Relaxed point defects in Na2CaCu2Ge2Se6 (C2)

Each is one defect in a periodic cell, named by the atoms that it adds and removes. Nearby atoms may have rearranged, and its site needn't be the most stable one. Unless it was free, the lattice is the bulk crystal's, which may come from another functional.

One Na vacancy (Ca9Cu18Ge18Na17Se54, charge -1), relaxed in r2SCAN+rVV10:
116
Lattice="-2.2056 11.7783 7.8044 4.5972 -11.7783 7.8221 12.4098 5.8892 -7.7778" pbc="T T T"
Ge 12.391 5.844 -6.533
Se 10.156 5.775 -5.801
Na 11.304 3.824 -3.881
Se 9.037 -0.107 -1.979
Se 12.452 5.771 -1.952
Se 9.044 11.677 -1.971
Se 9.035 3.89 -1.909
Se 5.699 1.905 -1.842
Se 12.501 1.902 -1.844
Se 9.083 7.805 -1.815
Cu 3.371 1.878 -1.4
Cu 10.183 1.892 -1.379
Cu 6.781 7.754 -1.361
Cu 10.186 13.67 -1.368
Ge 6.8 -0.09 -1.192
Ge 13.602 -0.081 -1.167
Ge 10.219 5.838 -1.218
Ca 10.218 -1.979 0.031
Ca 6.811 3.917 0.021
Ca 13.581 3.904 0.034
Ca 10.225 9.772 0.012
Ge 6.81 -0.092 1.23
Ge 3.401 5.801 1.216
Ge 10.205 5.8 1.208
Ge 6.814 11.693 1.229
Ge 13.641 -0.125 1.255
Cu 6.822 -4.019 1.411
Cu 3.42 1.865 1.386
Cu 10.241 1.854 1.431
Cu 6.835 7.765 1.423
Cu 10.228 13.669 1.436
Cu 13.654 -3.988 1.475
Se 1.119 1.921 1.84
Se 11.317 -3.977 1.892
Se 1.164 -1.996 1.936
Se 7.916 1.899 1.88
Se 14.706 1.904 1.889
Se 4.564 3.868 1.94
Se 4.509 7.793 1.867
Se 11.308 7.784 1.905
Se 7.906 13.685 1.888
Se 7.976 -2.025 1.952
Se 14.81 -2.011 2.04
Se 4.576 -0.112 2.018
Se 11.395 -0.132 2.048
Se 11.364 3.868 1.969
Se 1.165 5.788 1.998
Se 7.978 5.774 2.039
Se 7.982 9.766 1.963
Se 4.573 11.669 2.022
Se 11.367 11.67 2.035
Na 9.097 -8.038 3.928
Na 2.295 -3.928 3.898
Na 9.12 -3.941 3.927
Na 5.697 -2.148 3.919
Na 12.521 1.946 3.937
Na 5.69 1.955 3.913
Na 2.203 3.698 3.885
Na 9.11 3.743 3.924
Na 2.287 7.835 3.905
Na 9.113 7.835 3.932
Na 5.707 9.63 3.918
Na 12.499 9.635 3.936
Na 5.715 13.74 3.929
Na 12.608 -2.189 3.965
Se 3.427 -5.998 5.803
Se 10.224 -6.004 5.826
Se 6.819 -0.107 5.818
Se -0.017 3.88 5.796
Se 3.405 5.761 5.794
Se 10.231 5.782 5.825
Se 6.815 -7.903 5.882
Se 3.423 -2.017 5.884
Se 10.241 -2.019 5.901
Se 3.48 1.913 5.948
Se 6.83 3.875 5.892
Se 13.635 3.885 5.903
Se 3.428 9.757 5.885
Se 10.233 9.764 5.899
Se 6.9 -3.982 5.961
Se 10.3 1.904 5.971
Se 0.096 7.794 5.952
Se 6.889 7.795 5.97
Se 13.695 7.793 5.967
Cu 4.576 -4.012 6.416
Cu 1.139 1.903 6.364
Cu 7.979 1.876 6.424
Cu 4.562 7.745 6.409
Cu 11.381 7.769 6.459
Ge 7.989 -5.983 6.616
Ge 4.578 -0.078 6.607
Ge 11.405 -0.087 6.628
Ge 1.156 5.761 6.583
Ge 7.998 5.804 6.62
Ca 4.572 -7.891 7.833
Ca 8.006 -1.981 7.825
Ca 4.582 3.914 7.808
Ca 11.418 3.914 7.837
Ca 1.177 9.805 7.808
Ge 4.593 -0.082 9.029
Ge 1.189 5.805 9.004
Ge 8.012 5.81 9.041
Cu 4.616 -4.003 9.216
Cu 1.213 1.879 9.187
Cu 8.018 1.876 9.232
Se 5.694 1.913 9.678
Se 2.359 3.876 9.745
Se 2.295 7.795 9.664
Se 5.77 -2.008 9.75
Se 2.36 -0.109 9.823
Se 9.169 3.871 9.765
Se 5.771 5.777 9.826
Na 3.49 -2.147 11.727
Na 3.475 1.943 11.72
Se 4.614 -0.111 13.613
Ge 2.386 -0.079 14.445
